Relaxed structures from a DFT study of the aqueous cleavage of the Si-N bond of Si(NH2)(OH)2-NHSiH3 (a cluster model of silicon nitride) by HF with H3O⁺; 3 further explicit waters, its parts already together

They can include metastable forms and fragments. Learned potentials proposed many of the starting structures.

The reactants' complex (1 F, 18 H, 2 N, 6 O and 2 Si atoms, charge +1, singlet), relaxed in B3LYP-D4 in a continuum of water:
29
pbc="F F F"
N -0.181 -0.809 -1.1
Si 1.169 -0.768 0.156
O 2.326 0.136 -0.528
O 0.484 -0.178 1.493
N 1.686 -2.352 0.423
Si 1.204 -3.502 1.641
F -0.216 2.293 1.471
O 1.484 2.703 -0.538
O -0.57 1.884 -2.126
O -2.716 -0.632 0.317
O -2.078 1.921 0.003
H -0.291 0.095 -1.604
H -1.104 -1.001 -0.664
H 2.153 1.112 -0.602
H 0.205 0.783 1.548
H 2.413 -2.684 -0.215
H -0.204 -3.233 2.018
H 2.043 -3.42 2.864
H 1.333 -4.865 1.073
H -1.28 2.113 0.703
H -0.022 -1.529 -1.816
H 0.931 2.733 0.282
H 2.064 3.48 -0.518
H -0.771 2.298 -2.979
H 0.228 2.339 -1.76
H -2.703 -0.928 1.242
H -3.581 -0.904 -0.029
H -1.625 1.944 -0.901
H -2.381 0.971 0.146

The products' complex (1 F, 18 H, 2 N, 6 O and 2 Si atoms, charge +1, singlet), relaxed in B3LYP-D4 in a continuum of water:
29
pbc="F F F"
N 1.147 -1.882 -0.642
Si 2.252 -0.301 -0.836
O 2.287 -0.21 0.839
O 0.971 0.397 -1.666
N -1.616 0.715 -0.534
Si -2.947 1.23 -1.654
F 3.227 1.09 -1.009
O 0.176 -0.186 2.582
O 3.335 -1.276 -1.643
O -0.919 2.21 1.758
O -1.433 -1.665 0.95
H 0.263 -1.745 -0.129
H 0.895 -2.266 -1.557
H 2.842 0.51 1.176
H 1.164 1.281 -2.014
H -1.781 -0.209 -0.073
H -4.171 1.313 -0.835
H -2.545 2.54 -2.2
H -3.038 0.19 -2.697
H 0.482 -0.392 3.478
H 1.653 -2.624 -0.149
H -0.692 0.614 -1.014
H 0.974 -0.241 2
H 4.134 -0.822 -1.949
H -1.452 1.383 0.26
H -1.655 2.488 2.324
H -0.541 1.41 2.197
H -2.054 -2.305 1.327
H -0.96 -1.248 1.709

An intermediate (1 F, 18 H, 2 N, 6 O and 2 Si atoms, charge +1, singlet), relaxed in B3LYP-D4 in a continuum of water:
29
pbc="F F F"
N -1.705 -0.085 -2.118
Si -0.724 0.643 -0.602
O -1.947 0.347 0.45
O 0.457 -0.459 -0.899
N 0.238 1.541 0.83
Si 0.307 0.653 2.411
F -0.715 2.066 -1.411
O -0.639 -3.051 -0.558
O 2.831 -0.441 0.308
O -3.111 -2.063 0.185
O 3.005 2.282 0.069
H -2.59 0.408 -2.28
H -1.165 -0.014 -2.987
H -2.504 -0.465 0.318
H 1.342 -0.453 -0.438
H 1.188 1.821 0.52
H 1.564 1.058 3.076
H 0.297 -0.794 2.139
H -0.863 1.08 3.201
H -0.241 2.437 0.989
H -0.143 -2.21 -0.67
H 3.502 2.827 0.7
H -0.198 -3.506 0.175
H 3.482 -0.976 -0.171
H 3.115 0.495 0.194
H -3.743 -2.216 -0.534
H -2.281 -2.525 -0.093
H -1.939 -1.076 -2.003
H 3.181 2.676 -0.8

An intermediate (1 F, 18 H, 2 N, 6 O and 2 Si atoms, charge +1, singlet), relaxed in B3LYP-D4 in a continuum of water:
29
pbc="F F F"
N 1.922 -0.724 -1.416
Si 0.664 -0.876 0.073
O -0.555 -0.642 -1.079
O 1.359 0.532 0.669
N 1.24 -2.442 0.476
Si 0.689 -3.469 1.76
F -0.494 -0.934 1.358
O 1.391 2.698 -1.05
O -0.824 1.813 -1.993
O -2.618 2.633 -0.415
O -2.249 1.159 1.822
H 1.827 0.166 -1.917
H 1.789 -1.463 -2.115
H -1.452 -0.809 -0.749
H 1.013 0.826 1.525
H 1.991 -2.841 -0.086
H -0.742 -3.843 1.628
H 0.878 -2.865 3.104
H 1.502 -4.71 1.689
H -1.672 0.382 1.676
H 2.899 -0.777 -1.109
H 1.332 3.55 -0.59
H 1.486 2.016 -0.342
H -0.722 0.839 -1.746
H 0.045 2.259 -1.671
H -1.589 2.169 -1.376
H -3.516 2.477 -0.748
H -2.534 2.077 0.408
H -3.061 0.8 2.212
